Relaxed crystal structures

Zn2AuBO4 (I-42m), relaxed in HSE06:
{"group": "I-42m", "cell": {"a": 4.709, "c": 7.668}, "sites": [["Au", "2a", 0, 0, 0], ["Zn", "4d", 0, 0.5, 0.25], ["B", "2b", 0, 0, 0.5], ["O", "8i", 0.1776, 0.1776, 0.3833]]}

AgCd2BO4 (I-42m), relaxed in HSE06:
{"group": "I-42m", "cell": {"a": 4.973, "c": 8.07}, "sites": [["Ag", "2a", 0, 0, 0], ["Cd", "4d", 0, 0.5, 0.25], ["B", "2b", 0, 0, 0.5], ["O", "8i", 0.1748, 0.1748, 0.3962]]}

CuCd2BO4 (I-42m), relaxed in HSE06:
{"group": "I-42m", "cell": {"a": 4.674, "c": 8.645}, "sites": [["Cu", "2a", 0, 0, 0], ["Cd", "4d", 0, 0.5, 0.25], ["B", "2b", 0, 0, 0.5], ["O", "8i", 0.1881, 0.1881, 0.4052]]}

CuZn2BO4 (I-42m), relaxed in HSE06:
{"group": "I-42m", "cell": {"a": 4.49, "c": 7.837}, "sites": [["Cu", "2a", 0, 0, 0], ["Zn", "4d", 0, 0.5, 0.25], ["B", "2b", 0, 0, 0.5], ["O", "8i", 0.1912, 0.1912, 0.3912]]}

NaCd2BO4 (I-42m), relaxed in HSE06:
{"group": "I-42m", "cell": {"a": 5.034, "c": 7.743}, "sites": [["Na", "2a", 0, 0, 0], ["Cd", "4d", 0, 0.5, 0.25], ["B", "2b", 0, 0, 0.5], ["O", "8i", 0.1763, 0.1763, 0.3958]]}
